Relaxed structures: amorphous SiO2/HfO2 with an oxide layer of 75% Ca and 25% U

Each slab has the added oxide between SiO2 below and HfO2 above. Learned potentials melted, quenched and relaxed it. DFT then relaxed only its middle, for up to 12 steps.

A slab (Ca6Hf24O108Si24U2), relaxed in r2SCAN:
164
Lattice="10.5 0 0 0 10.5 0 0 0 29" pbc="T T F"
O 4.816 9.271 5.229
O 5.303 1.534 5.356
O 7.318 10.379 5.441
O 2.946 6.941 5.453
O 1.127 8.597 5.543
O 5.71 4.229 5.657
Si 5.718 0.02 5.803
O 1.994 0.681 5.873
O 5.503 6.865 5.937
Si 4.252 7.87 5.945
O 0.053 6.23 6.02
Si 1.434 7.113 6.138
O 9.991 10.393 6.147
Si 5.011 2.874 6.238
O 3.381 3.003 6.204
O 7.854 5.862 6.155
O 0.699 2.908 6.313
O 8.59 2.023 6.43
Si 6.28 5.552 6.444
Si 1.025 9.971 6.372
Si 8.499 0.38 6.453
Si 2.096 2.129 6.629
Si 9.253 5.872 6.988
Si 9.8 2.844 7.16
O 5.594 0.103 7.426
O 3.852 8.416 7.412
O 9.397 4.352 7.526
O 5.571 2.79 7.782
O 1.685 7.072 7.758
O 1.512 9.627 7.902
O 8.112 10.235 7.896
O 6.005 5.307 8.045
O 2.183 1.842 8.233
O 9.069 6.907 8.251
Si 2.499 8.381 8.294
O 10.091 1.973 8.497
Si 6.66 10.375 8.608
Si 5.738 3.947 8.921
Si 1.027 2.212 9.327
O 6.297 8.961 9.272
O 4.256 4.069 9.571
O 6.43 0.977 9.74
O 1.518 3.737 9.789
Si 9.082 7.424 9.794
O 2.772 8.266 9.891
O 6.818 3.519 10.043
O 9.521 8.921 10.098
O 7.62 7.082 10.436
Si 2.93 4.223 10.469
O 5.045 7.043 10.529
Si 6.327 8.03 10.594
O 0.88 1.379 10.674
Si 6.85 2.079 10.831
O 10.044 6.492 10.755
O 2.812 5.78 10.877
Si 3.528 7.226 11.036
Ca 1.76 9.927 11.19
O 8.218 1.578 11.457
O 3.173 3.224 11.753
Ca 8.525 9.855 11.78
O 6.424 8.959 11.915
O 5.666 2.124 11.996
O 3.538 0.506 12.068
Si 10.441 6.955 12.229
Si 4.049 1.982 12.344
Ca 10.116 2.218 12.341
O 3.467 7.963 12.439
O 0.858 8.284 12.4
O 0.828 5.682 12.699
O 10.215 0.102 13.265
O 8.174 3.366 13.418
O 9.315 7.43 13.393
Ca 4.802 9.46 13.363
O 4.087 2.193 13.969
Hf 0.237 9.022 14.229
Si 1.039 5.388 14.265
O 0.123 4.034 14.352
Ca 6.36 2.424 14.479
Si 9.079 3.631 14.658
O 2.531 4.973 14.74
O 6.965 7.088 14.71
O 0.669 6.711 15.117
O 5.755 0.312 15.449
O 9.342 2.153 15.356
Hf 3.322 3.285 15.454
O 1.758 9.381 15.468
O 1.625 2.074 15.648
O 5.22 3.955 15.649
O 8.524 4.708 15.715
U 8.463 6.982 15.67
Ca 2.949 7.177 15.739
O 4.773 8.519 15.76
O 9.348 8.937 15.785
Si 0.175 2.123 16.289
U 5.449 9.763 17.081
O 7.357 8.359 17.213
O 0.024 0.807 17.304
O 9.64 6.443 17.25
O 3.634 0.517 17.398
O 3.585 3.187 17.424
O 10.451 3.345 17.363
O 3.933 5.888 17.353
Hf 1.864 9.966 17.413
O 7.124 3.178 17.499
O 7.045 5.768 17.524
O 7.235 0.403 17.589
Hf 5.327 4.384 17.648
O 2.923 8.369 17.793
Hf 8.683 4.399 17.876
Hf 8.914 9.68 17.9
O 0.317 8.823 18.173
O 5.334 8.302 18.791
Hf 3.558 1.913 19.033
Hf 3.648 6.937 18.982
Hf 6.981 7.141 19.019
Hf 7.037 1.83 19.078
Hf 10.432 7.093 19.099
Hf 0.199 2.034 19.183
O 5.322 3.044 19.243
O 1.793 0.443 19.373
O 5.346 0.534 19.448
O 1.854 2.985 19.425
O 8.848 3.017 19.358
O 1.746 6.236 19.42
O 8.679 8.278 19.356
O 8.921 0.476 19.499
O 8.857 5.702 19.512
O 5.364 5.775 19.525
O 0.075 1.658 21.169
O 3.575 1.663 21.163
O 7.071 1.659 21.164
O 0.072 6.909 21.173
O 3.577 6.913 21.17
O 7.073 6.909 21.173
O 0.076 4.382 21.364
O 3.57 4.386 21.365
O 7.071 4.385 21.364
O 0.072 9.633 21.36
O 3.571 9.637 21.368
O 7.073 9.632 21.363
Hf 1.821 0.249 21.649
Hf 8.822 0.248 21.65
Hf 5.324 0.247 21.651
Hf 1.822 5.497 21.657
Hf 5.321 5.499 21.658
Hf 8.824 5.499 21.655
Hf 7.07 2.912 22.748
Hf 0.073 2.912 22.751
Hf 3.572 2.91 22.75
Hf 0.073 8.165 22.752
Hf 3.572 8.163 22.755
Hf 7.073 8.161 22.755
O 1.83 1.617 23.123
O 5.324 1.617 23.122
O 8.815 1.62 23.12
O 1.829 6.869 23.127
O 5.323 6.866 23.132
O 8.824 6.869 23.128
O 1.821 4.057 23.183
O 5.318 4.057 23.178
O 8.824 4.059 23.175
O 1.818 9.31 23.177
O 5.324 9.306 23.176
O 8.823 9.31 23.176

A slab (Ca6Hf24O108Si24U2), relaxed in r2SCAN:
164
Lattice="10.5 0 0 0 10.5 0 0 0 29" pbc="T T F"
O 3.835 1.949 5.215
O 5.42 7.312 5.213
O 4.566 9.791 5.297
O 7.179 9.641 5.375
O 4.214 4.76 5.461
O 2.009 0.063 5.648
O 0.617 8.298 5.705
O 9.753 10.49 5.706
O 0.619 5.64 5.84
O 2.869 7.014 5.752
Si 5.799 8.831 5.779
Si 3.579 0.453 5.857
Si 4.319 6.324 5.957
O 7.817 1.751 6.064
Si 3.627 3.347 6.06
Si 8.202 0.136 6.187
O 2.006 3.444 6.238
Si 0.658 9.84 6.202
O 9.778 3.491 6.348
Si 1.352 7.005 6.301
Si 0.667 4.243 6.671
Si 8.435 2.931 7.048
O 3.978 0.544 7.436
O 5.976 8.555 7.372
O 4.425 3.103 7.456
O 7.401 4.099 7.571
O 4.625 6.351 7.559
O 0.725 9.852 7.811
O 8.092 10.269 7.781
O 1.272 7.04 7.934
Si 4.677 1.736 8.294
O 0.771 4.534 8.269
O 8.822 2.155 8.415
O 9.269 5.989 8.414
Si 5.634 7.336 8.385
O 6.238 1.427 8.618
Si 7.889 5.176 8.728
Si 7.788 0.97 8.829
Si 0.348 5.989 8.783
O 6.863 6.361 8.835
Si 1.14 9.965 9.374
O 1.31 1.041 9.75
O 4 2.041 9.716
O 4.901 7.968 9.663
O 2.524 9.194 9.754
O 7.824 4.552 10.238
O 0.658 6.031 10.344
O 10.442 9.272 10.291
O 8.057 0.481 10.354
Si 3.946 8.953 10.506
O 4.703 10.328 10.82
O 1.269 3.454 10.998
Si 1.527 1.862 11.14
O 8.367 7.003 11.124
Si 4.403 1.404 11.166
Si 1.373 5.019 11.395
O 2.946 5.413 11.438
Si 7.519 5.645 11.508
U 8.829 9.042 11.552
O 5.925 6.018 11.711
O 2.913 1.445 11.905
O 5.558 2.074 11.97
Ca 7.675 2.463 12.037
O 3.726 8.261 11.98
O 0.367 1.3 12.094
O 7.274 8.923 12.418
O 7.959 4.776 12.767
O 0.67 5.395 12.803
U 4.136 6.351 12.84
O 10.193 8.001 13.012
O 9.083 10.498 13.269
Si 10.468 0.83 13.581
Si 0.605 6.802 13.651
O 4.397 4.791 13.843
O 2.173 7.248 13.891
Ca 2.978 9.518 14.089
O 9.999 2.213 14.318
O 7.3 2.514 14.309
O 5.383 7.177 14.296
O 0.953 10.402 14.415
Ca 6.703 4.907 14.614
O 5.249 9.826 14.756
O 10.326 6.461 15.054
Si 8.636 2.348 15.189
Ca 9.221 9.157 15.216
Si 5.59 8.396 15.426
Ca 5.73 1.384 15.552
O 1.914 4.254 15.943
O 7.139 8.12 15.923
O 8.788 3.792 15.986
O 8.46 1.016 16.122
Hf 0.2 4.986 16.344
O 3.612 1.717 16.353
O 5.708 3.995 16.439
O 4.26 8.183 16.408
Hf 3.714 3.86 16.811
O 1.096 6.397 17.533
O 9.31 9.312 17.548
O 6.534 2.009 17.742
O 1.058 2.115 17.669
O 3.681 5.69 17.695
O 7.11 5.982 17.731
O 1.802 9.467 17.715
Hf 7.564 4.01 17.81
Hf 2.883 7.52 17.754
Hf 2.589 0.893 17.879
O 6.696 9.568 17.937
O 9.535 4.994 18.099
Hf 7.829 7.812 18.062
Hf 8.11 0.629 18.162
O 8.838 2.566 18.6
O 3.768 3.059 18.647
O 4.244 0.478 19.045
O 4.121 7.944 19.205
Hf 0.241 9.289 19.189
Ca 5.295 5.926 19.271
O 9.457 7.569 19.333
Hf 5.398 2.218 19.401
Hf 0.162 2.29 19.4
Hf 0.265 5.969 19.379
O 9.563 0.401 19.544
Hf 5.42 9.395 19.472
O 6.564 3.965 19.654
O 1.541 0.659 19.808
O 1.518 7.622 19.785
O 6.754 7.758 19.802
O 6.748 0.631 19.922
O 1.085 4.117 19.86
O 0.279 2.358 21.509
O 5.524 2.373 21.508
O 0.282 5.861 21.51
O 5.527 5.863 21.508
O 0.276 9.366 21.503
O 5.526 9.361 21.501
O 2.803 2.367 21.707
O 8.053 2.367 21.703
O 2.806 5.865 21.704
O 8.058 5.861 21.697
O 2.803 9.366 21.696
O 8.05 9.363 21.707
Hf 1.688 0.615 21.99
Hf 6.94 0.615 21.989
Hf 1.69 4.116 21.995
Hf 6.937 4.116 21.993
Hf 1.69 7.616 21.987
Hf 6.939 7.61 21.989
Hf 4.274 2.367 23.094
Hf 9.524 2.362 23.091
Hf 4.275 5.866 23.093
Hf 9.523 5.861 23.09
Hf 4.274 9.365 23.084
Hf 9.526 9.362 23.089
O 0.317 0.61 23.463
O 3.127 0.614 23.515
O 5.566 0.617 23.456
O 8.377 0.616 23.517
O 0.317 4.111 23.465
O 3.126 4.119 23.524
O 5.568 4.118 23.468
O 8.376 4.116 23.519
O 0.317 7.617 23.457
O 3.127 7.619 23.514
O 5.567 7.616 23.46
O 8.377 7.608 23.517

A slab (Ca6Hf24O108Si24U2), relaxed in r2SCAN:
164
Lattice="10.5 0 0 0 10.5 0 0 0 29" pbc="T T F"
O 3.696 0.195 5.189
O 1.957 2.213 5.226
O 0.95 10.071 5.275
O 6.264 9.827 5.389
Si 2.177 0.62 5.649
O 7.103 7.134 5.562
O 8.821 9.131 5.572
O 6.562 4.452 5.657
O 1.336 4.87 5.743
O 9.173 5.46 5.652
O 0.394 7.495 5.904
Si 5.102 0.3 6.045
O 3.919 3.954 6.001
Si 7.304 8.705 6.017
Si 2.313 3.588 6.093
Si 7.601 5.665 6.099
Si 10.387 9.056 6.059
O 5.554 1.892 6.165
Si 0.138 5.901 6.253
Si 5.445 3.518 6.459
O 2.238 0.575 7.257
O 4.855 10.169 7.529
O 2.057 3.175 7.64
O 6.982 8.707 7.63
O 10.259 9.547 7.602
O 7.612 5.646 7.721
O 0.058 5.784 7.868
O 5.776 3.847 8.049
Si 1.889 1.726 8.325
O 4.657 7.613 8.434
Si 5.565 8.991 8.395
O 0.335 1.472 8.721
Si 6.919 4.729 8.853
Si 10.296 10.442 8.931
O 8.69 0.184 9.127
O 1.999 6.903 9.076
O 7.845 3.499 9.422
Si 0.585 6.159 9.357
O 2.843 1.589 9.605
Si 3.545 7.148 9.605
O 6.183 9.663 9.787
O 3.925 5.63 10.065
O 6.596 5.622 10.146
O 10.109 7.207 10.196
O 0.418 9.704 10.231
O 0.565 4.838 10.33
Si 7.606 10.306 10.254
Si 8.011 2.76 10.85
O 3.601 8.206 10.76
O 7.363 1.259 11.007
Si 9.978 8.592 11.026
Si 2.971 2.12 11.132
O 8.446 9.156 11.12
O 9.583 2.682 11.17
O 4.05 3.329 11.225
Si 0.286 3.737 11.533
Si 3.859 4.919 11.503
O 1.555 2.742 11.634
Si 6.731 5.305 11.73
O 7.355 3.808 11.956
O 3.352 0.937 12.121
Ca 2.536 9.355 12.145
O 5.236 5.324 12.378
O 7.556 6.506 12.414
O 2.71 5.343 12.505
O 0.182 8.54 12.499
O 10.397 4.371 12.967
Ca 0.949 6.323 13.488
O 8.197 9.661 13.785
Hf 7.48 7.58 14.038
O 2.878 7.747 14.007
Ca 3.256 1.539 14.252
O 10.192 0.854 14.367
Ca 3.982 5.716 14.424
O 2.064 10.135 14.418
U 10.037 9.528 14.579
Ca 9.45 3.167 14.696
O 9.411 7.569 14.675
O 6.088 8.774 14.83
O 5.29 0.921 15.033
O 6.577 6.077 15.041
O 3.148 3.526 15.105
Si 2.596 8.795 15.186
O 1.77 5.685 15.47
U 6.76 0.004 15.721
O 7.924 1.717 15.874
Si 2.053 4.231 16.027
O 1.123 8.495 15.975
O 0.708 3.292 16.264
O 3.751 8.913 16.294
O 8.483 9.613 16.319
O 7.971 4.287 16.41
Si 6.631 5.208 16.418
O 5.297 4.287 16.591
O 2.603 4.238 17.632
O 6.54 6.349 17.638
O 6.178 1.518 17.765
Hf 8.048 2.68 17.773
O 10.02 6.61 17.831
O 6.119 9.343 17.759
O 9.825 1.489 17.897
O 2.895 6.875 17.916
Hf 1.061 7.902 17.935
O 2.905 1.798 17.991
Hf 4.657 3.029 18.089
Ca 8.173 8.089 18.074
Hf 4.299 8.414 18.196
Hf 0.899 2.851 18.288
O 9.532 3.853 18.62
O 10.279 9.224 18.59
O 2.461 9.345 18.587
O 6.688 3.812 18.817
Hf 6.322 0.247 19.43
Hf 2.786 5.55 19.409
Hf 9.617 0.302 19.52
Hf 2.963 0.513 19.525
O 4.427 4.418 19.528
Hf 6.231 5.578 19.519
Hf 9.939 5.57 19.497
O 1.183 4.314 19.715
O 7.959 9.638 19.685
O 4.589 9.723 19.742
O 8.006 1.67 19.844
O 4.648 6.959 19.839
O 1.052 1.413 19.907
O 4.651 1.743 19.93
O 8.085 6.509 19.919
O 1.111 6.9 19.92
O 2.827 0.478 21.603
O 6.331 0.478 21.604
O 9.83 0.477 21.605
O 2.834 5.729 21.604
O 6.336 5.728 21.6
O 9.831 5.727 21.602
O 2.835 3.005 21.803
O 6.337 3.007 21.8
O 9.834 3.006 21.802
O 2.834 8.257 21.798
O 6.333 8.256 21.795
O 9.834 8.255 21.798
Hf 1.083 1.894 22.089
Hf 4.587 1.895 22.088
Hf 8.084 1.893 22.09
Hf 1.084 7.145 22.085
Hf 4.583 7.144 22.083
Hf 8.084 7.144 22.083
Hf 2.835 4.48 23.19
Hf 6.337 4.483 23.188
Hf 9.834 4.48 23.19
Hf 2.833 9.731 23.188
Hf 6.332 9.728 23.187
Hf 9.832 9.73 23.188
O 1.081 0.525 23.562
O 4.581 0.526 23.56
O 8.082 0.526 23.564
O 1.083 3.333 23.617
O 4.588 3.336 23.614
O 8.085 3.337 23.614
O 1.085 5.775 23.558
O 4.587 5.776 23.557
O 8.084 5.779 23.561
O 1.083 8.585 23.61
O 4.584 8.584 23.611
O 8.081 8.585 23.607

A slab (Ca6Hf24O108Si24U2), relaxed in r2SCAN:
164
Lattice="10.5 0 0 0 10.5 0 0 0 29" pbc="T T F"
O 6.327 1.685 5.332
O 8.274 3.358 5.25
O 5.627 4.313 5.566
O 10.084 5.055 5.659
O 4.597 10.316 5.691
O 1.891 0.118 5.79
Si 6.782 3.162 5.822
O 0.167 2.249 5.965
Si 9.652 3.538 6.106
O 1.067 7.062 6.112
O 9.02 7.674 6.132
O 9.786 10.264 6.091
O 7.184 9.766 6.194
Si 5.993 0.391 6.259
O 3.271 8.268 6.331
O 3.303 5.57 6.407
Si 3.222 9.884 6.412
Si 0.534 0.724 6.494
Si 10.114 6.482 6.47
Si 8.67 9.215 6.622
Si 4.653 4.762 6.831
Si 2.508 6.942 6.824
O 6.888 3.154 7.45
O 4.352 3.371 7.668
O 9.363 3.619 7.689
O 5.704 0.952 7.783
O 5.41 5.811 7.797
O 3.261 10.345 7.964
O 0.81 0.624 8.123
O 9.987 6.098 8.062
O 8.748 9.251 8.244
Si 5.638 2.513 8.256
O 2.224 7.022 8.416
Si 9.175 4.836 8.728
O 6.569 7.898 8.742
Si 2.168 0.381 9.013
O 7.698 5.417 8.992
Si 6.348 6.304 8.997
Si 7.706 8.886 9.446
O 2.263 1.807 9.715
O 2.038 4.89 9.705
O 5.778 2.319 9.843
Si 1.905 6.442 9.937
Ca 4.099 8.702 9.911
Ca 10.366 2.041 9.97
O 6.692 10.063 9.996
O 9.823 4.3 10.113
O 2.027 9.727 10.093
O 8.323 1.543 10.158
O 0.378 6.979 10.243
O 5.672 6.209 10.444
Si 6.851 1.157 10.459
O 8.51 8.139 10.62
Ca 2.929 3.459 10.945
O 2.884 7.208 10.977
Si 9.814 7.426 11.35
Si 10.104 4.571 11.766
O 4.211 9.902 11.827
O 6.219 1.19 11.994
Si 5.674 5.59 11.966
O 9.299 5.986 12.057
O 4.353 4.685 12.17
O 9.607 3.105 12.292
O 6.765 4.411 12.251
O 1.103 4.707 12.318
Ca 2.138 8.975 12.338
O 10.486 8.258 12.518
Si 5.365 10.447 12.758
O 5.747 6.811 13.004
O 3.406 2.519 13.112
O 6.394 9.317 13.215
Hf 5.665 3.076 13.26
Ca 2.79 4.807 13.832
O 9.789 0.588 14.086
O 4.871 0.807 14.072
Hf 9.146 2.454 14.135
Si 5.821 8.043 14.079
O 2.191 0.274 14.306
Si 3.344 1.404 14.304
O 7.223 2.495 14.286
Ca 10.431 6.772 14.26
O 4.961 4.268 14.735
O 4.363 8.363 14.703
O 9.435 4.447 14.771
O 2.228 6.719 14.762
O 6.933 7.775 15.202
Hf 0.49 0.01 15.524
O 0.148 8.587 15.504
O 3.336 2.254 15.684
O 10.264 2.177 15.966
O 7.107 5.149 15.98
Si 5.525 4.87 16.102
Si 8.727 5.011 16.091
Hf 3.186 7.561 16.234
O 9.293 6.482 16.38
O 4.852 6.289 16.537
Hf 6.801 7.674 17.157
O 1.621 6.482 17.334
O 2.033 8.966 17.284
O 1.781 1.084 17.442
O 5.164 3.939 17.388
O 8.976 4.096 17.423
O 10.192 10.31 17.409
Hf 0.016 7.871 17.467
O 5.208 8.73 17.534
O 5.106 1.082 17.661
U 3.548 2.309 17.816
O 8.495 8.525 17.775
O 1.79 3.615 17.854
U 10.332 2.223 18
O 8.477 1.446 18.34
O 6.91 6.23 18.628
Hf 1.612 5.334 18.992
O 10.238 6.329 19.016
Hf 1.775 10.119 19.017
Hf 5.046 10.047 19.063
Hf 8.829 10.106 19.072
Hf 5.204 5.066 19.184
Hf 8.6 5.088 19.209
O 3.489 6.034 19.19
O 3.378 0.934 19.38
O 0.085 8.917 19.499
O 0.193 1.065 19.574
O 3.801 3.502 19.563
O 10.353 3.798 19.584
O 3.431 8.97 19.624
O 6.936 9.428 19.582
O 6.981 3.899 19.676
O 1.739 4.921 21.244
O 5.24 4.925 21.245
O 8.731 4.926 21.246
O 1.738 10.17 21.239
O 5.239 10.174 21.241
O 8.73 10.174 21.241
O 1.742 2.395 21.435
O 5.243 2.397 21.441
O 8.741 2.398 21.439
O 1.741 7.644 21.437
O 5.241 7.646 21.441
O 8.74 7.647 21.439
Hf 3.492 3.51 21.726
Hf 6.991 3.515 21.73
Hf 10.492 3.51 21.727
Hf 3.493 8.759 21.724
Hf 6.991 8.764 21.727
Hf 10.492 8.758 21.723
Hf 1.742 0.923 22.822
Hf 5.242 0.924 22.826
Hf 8.74 0.925 22.825
Hf 1.741 6.173 22.827
Hf 5.242 6.174 22.83
Hf 8.74 6.176 22.83
O 3.491 4.879 23.2
O 6.989 4.881 23.208
O 10.49 4.88 23.198
O 3.49 10.128 23.195
O 6.989 10.13 23.202
O 10.489 10.129 23.192
O 3.491 2.069 23.252
O 6.992 2.072 23.253
O 10.493 2.07 23.252
O 3.491 7.321 23.254
O 6.992 7.323 23.255
O 10.492 7.321 23.252

A slab (Ca6Hf24O108Si24U2), relaxed in r2SCAN:
164
Lattice="10.5 0 0 0 10.5 0 0 0 30" pbc="T T F"
O 10.432 10.447 5.453
O 2.629 0.649 5.554
O 0.204 5.222 5.551
O 7.85 9.579 5.576
O 0.784 2.546 5.731
O 2.8 4.302 5.67
O 8.093 5.905 5.742
O 5.471 4.987 5.782
O 6.049 7.687 5.935
O 9.876 7.841 5.904
O 5.212 10.276 5.95
Si 1.084 0.961 6.034
Si 1.238 4.073 6.132
Si 9.383 9.387 6.146
Si 6.55 6.152 6.249
O 4.524 2.376 6.266
Si 9.622 6.257 6.251
Si 6.425 9.243 6.334
Si 4.026 0.804 6.422
Si 4.257 4.004 6.366
O 1.032 0.646 7.622
O 1.184 4.244 7.744
O 6.723 6.075 7.843
O 9.28 9.691 7.751
O 4.113 4.438 7.923
O 9.85 6.064 7.87
O 6.734 9.429 7.936
O 3.598 0.367 7.955
Si 2.177 0.593 8.744
Si 8.024 10.09 8.699
O 7.815 1.216 8.79
Si 0.467 5.274 8.764
O 5.628 2.714 9.069
O 7.724 4.048 9.318
Si 6.941 5.496 9.321
Si 4.605 3.926 9.366
Si 7.147 2.491 9.599
O 1.339 6.359 9.577
O 1.876 1.853 9.682
O 2.628 9.855 9.786
O 10.296 4.321 9.887
O 5.485 5.135 10.025
O 5.122 8.282 9.983
O 7.878 9.348 10.13
O 7.379 6.767 10.223
Si 4.189 9.637 10.401
O 5.261 0.298 10.483
O 3.479 3.661 10.474
Si 6.712 8.262 10.56
Si 2.441 2.547 11.029
O 7.281 2.263 11.215
Si 1.469 6.767 11.171
Si -0.001 4.235 11.478
O 0.768 8.205 11.465
O 2.901 6.557 11.732
O 1.2 3.21 11.814
O 3.183 1.556 12.038
O 0.439 5.707 12.017
Ca 4.964 6.36 12.023
O 3.764 9.437 12.017
O 6.458 8.327 12.137
O 9.148 3.838 12.233
Si 8.092 2.677 12.591
Ca 5.971 0.132 12.662
Si 3.009 0.141 12.825
Si 0.65 8.937 12.917
O 1.439 10.362 12.959
O 8.844 1.347 13.084
O 9.592 9.292 13.165
O 6.449 5.69 13.583
O 7.033 3.118 13.716
O 1.347 7.983 14.037
Si 8.888 0.01 14.06
Ca 7.372 7.642 14.108
O 3.907 0.268 14.156
O 7.391 9.988 14.289
O 4.642 4.05 14.489
Si 6.221 4.37 14.461
O 9.404 6.792 14.523
U 0.598 5.958 14.604
O 2.468 5.54 15.039
O 10.48 4.219 15.133
O 9.763 0.213 15.371
O 2.653 2.634 16.092
O 6.658 4.461 16.066
Ca 2.963 7.978 16.096
Ca 10.404 2.214 16.229
U 3.717 0.947 16.299
O 5.334 2.087 16.32
Hf 3.779 4.501 16.264
O 7.35 7.387 16.36
O 4.616 6.383 16.488
O 0.825 7.006 16.493
Ca 9.322 8.52 16.472
O 2.091 10.222 16.482
O 4.915 9.807 16.838
O 8.376 2.208 17.522
Hf 6.309 6.366 17.606
Hf 6.637 3.075 17.674
O 2.479 5.07 17.934
O 8.284 10.037 17.908
O 4.816 4.132 18.123
O 0.353 1.378 18.249
Hf 6.344 9.94 18.317
O 3.119 1.043 18.393
Hf 0.973 6.436 18.413
O 2.378 8.3 18.382
O 9.834 7.626 18.529
Hf 1.469 10.249 18.585
O 7.359 4.792 18.663
O 5.859 1.505 18.92
O 10.348 4.906 18.914
O 6.861 8.019 18.856
Hf 9.087 1.071 19.127
O 4.702 6.6 19.282
Hf 3.622 4.876 19.588
O 4.837 9.769 19.684
O 10.231 9.899 19.744
Hf 8.646 8.4 19.857
Hf 3.695 8.16 19.991
Hf 4.133 1.192 20.109
Hf 8.849 4.606 20.084
O 2.186 6.443 20.17
O 8.686 2.646 20.291
O 3.198 2.984 20.328
O 2.439 10.088 20.343
O 7.54 10.171 20.309
O 8.281 6.544 20.717
O 5.359 8.246 21.65
O 0.212 4.744 21.757
O 5.401 5.058 21.759
O 0.281 8.164 21.889
O 2.759 8.262 21.921
O 0.393 1.208 21.952
O 5.571 1.296 21.978
O 2.837 4.8 21.98
O 2.776 1.144 22.067
Hf 1.936 3.007 22.208
Hf 1.73 6.462 22.227
Hf 6.763 9.957 22.214
O 8.031 4.5 22.27
Hf 1.648 9.958 22.291
Hf 6.972 6.327 22.398
O 8.007 8.352 22.441
O 8.082 0.868 22.866
Hf 4.246 8.235 23.335
Hf 6.884 2.805 23.356
Hf 9.61 4.686 23.454
Hf 4.366 4.936 23.489
Hf 9.668 8.027 23.492
Hf 4.298 1.048 23.588
Hf 9.843 1.348 23.587
O 0.607 3.011 23.734
O 3.523 3.012 23.659
O 0.416 6.438 23.796
O 3.103 6.553 23.825
O 5.595 6.764 23.772
O 5.542 9.771 23.784
O 8.476 6.378 23.915
O 0.015 9.923 23.94
O 2.992 9.895 23.897
O 8.694 2.958 24.296
O 6.055 4.291 24.276
O 5.824 1.739 24.596

A slab (Ca6Hf24O108Si24U2), relaxed in r2SCAN:
164
Lattice="10.5 0 0 0 10.5 0 0 0 29" pbc="T T F"
O 8.019 7.15 5.098
O 6.321 9.27 5.203
O 5.318 6.712 5.349
O 4.869 4.063 5.49
O 8.17 0.663 5.553
O 5.598 1.404 5.725
O 0.346 6.641 5.745
Si 6.573 7.713 5.676
O 3.066 2.214 5.903
Si 6.651 0.181 5.99
O 2.818 5.676 5.996
O 0.367 1.914 6.141
Si 4.449 5.534 6.09
Si 9.285 6.987 6.136
Si 4.62 2.615 6.223
O 8.524 3.012 6.322
Si 9.27 1.555 6.418
O 1.88 10.378 6.468
Si 1.857 1.486 6.7
Si 1.638 6.504 6.747
O 9.398 8.479 6.788
O 8.886 5.684 7.019
O 2.342 7.92 7.066
O 6.735 7.722 7.295
Si 8.494 4.187 7.435
O 6.513 10.289 7.588
O 9.37 0.597 7.741
O 4.791 5.529 7.685
Si 1.972 9.331 7.701
O 4.869 2.918 7.824
Si 9.541 9.507 8.044
O 7.057 4.287 8.135
O 1.124 5.967 8.213
O 2.27 1.735 8.288
Si 6.81 8.898 8.405
O 9.59 3.572 8.463
Si 5.484 4.293 8.48
O 0.569 9.319 8.538
O 3.149 9.835 8.693
O 8.312 9.03 9.034
Si 0.202 4.801 9.077
O 5.605 8.658 9.431
O 1.359 3.859 9.696
Si 1.912 2.329 9.754
Si 4.129 9.223 9.876
O 5.061 4.401 10.011
O 9.813 5.736 10.074
O 0.765 1.411 10.431
O 3.337 2.36 10.556
O 3.472 7.968 10.702
O 4.384 10.237 11.114
Si 4.368 3.436 11.192
Si 9.061 6.086 11.498
Ca 5.061 6.27 11.473
O 7.471 6.078 11.566
O 9.397 10.208 11.571
Si 0.331 0.492 11.694
O 5.754 2.804 11.859
O 1.474 9.892 11.893
O 3.665 4.471 12.149
O 9.485 7.603 12.127
Hf 3.129 9.071 12.444
O 9.872 5.09 12.548
Si 8.772 9.055 12.541
O 7.185 9.078 12.624
Ca 5.886 0.536 12.667
O 0.126 1.442 12.974
O 4.53 7.486 13.335
Si 6.395 3.411 13.373
O 8.023 3.383 13.377
O 5.857 4.896 13.654
O 2.135 7.933 13.797
O 3.972 10.459 13.771
Si 9.188 4.414 13.912
Ca 6.905 6.877 13.892
Ca 0.144 7.075 14.244
O 9.281 9.183 14.152
O 5.729 2.296 14.303
Ca 3.816 4.012 14.404
Si 3.422 7.241 14.562
O 8.724 5.749 14.695
Hf 0.544 1.712 14.822
O 2.562 2.177 14.844
O 10.291 3.581 14.755
Si 3.061 0.594 14.964
O 1.609 10.432 14.99
O 2.958 5.839 15.09
O 3.994 8.224 15.73
O 7.102 8.223 15.818
O 7.111 0.102 16.314
U 8.745 9.429 16.266
O 3.903 0.471 16.369
O 10.02 0.789 16.379
O 10.244 7.928 16.44
Hf 5.373 9.262 16.562
O 1.147 5.377 18.123
Hf 10.197 6.711 18.094
O 5.507 7.966 18.067
O 8.856 2.628 18.188
O 5.595 5.139 18.178
O 8.603 5.46 18.229
O 8.373 8.008 18.154
Hf 3.353 1.047 18.345
Ca 6.837 1.359 18.316
O 5.096 10.35 18.338
O 1.58 10.365 18.29
O 8.811 10.443 18.325
O 1.81 2.469 18.436
Hf 10.477 1.226 18.555
Hf 6.871 6.585 18.64
O 4.635 2.493 18.744
Hf 1.549 4.175 19.617
O 0.074 8.001 19.575
Hf 5.182 4.091 19.749
U 8.693 3.869 19.774
O 3.352 8.1 19.875
Hf 5.135 9.043 19.88
Hf 1.721 9.162 19.915
Hf 8.538 9.204 19.889
O 6.987 2.868 19.991
O 10.445 2.739 20.06
O 3.347 4.859 20.225
O 6.86 7.911 20.223
O 10.364 0.048 20.311
O 3.347 0.183 20.264
O 6.946 5.334 20.335
O 10.295 5.263 20.296
O 6.941 10.466 20.293
O 1.634 4.138 21.973
O 5.13 4.139 21.975
O 8.639 4.142 21.975
O 1.629 9.389 21.968
O 5.139 9.39 21.969
O 8.634 9.392 21.968
O 1.638 1.417 22.156
O 5.133 1.418 22.161
O 8.635 1.417 22.161
O 1.635 6.663 22.166
O 5.134 6.666 22.163
O 8.633 6.666 22.164
Hf 3.384 0.3 22.447
Hf 6.884 0.3 22.449
Hf 10.386 0.298 22.448
Hf 3.384 5.547 22.458
Hf 6.883 5.55 22.455
Hf 10.384 5.547 22.458
Hf 1.637 2.882 23.554
Hf 5.133 2.883 23.556
Hf 8.637 2.883 23.554
Hf 1.634 8.133 23.552
Hf 5.135 8.134 23.552
Hf 8.634 8.137 23.553
O 3.38 4.173 23.931
O 6.884 4.176 23.926
O 10.389 4.176 23.932
O 3.382 9.424 23.915
O 6.886 9.429 23.924
O 10.383 9.427 23.923
O 3.384 1.73 23.981
O 6.884 1.736 23.977
O 10.388 1.733 23.974
O 3.386 6.983 23.984
O 6.883 6.987 23.981
O 10.382 6.986 23.981
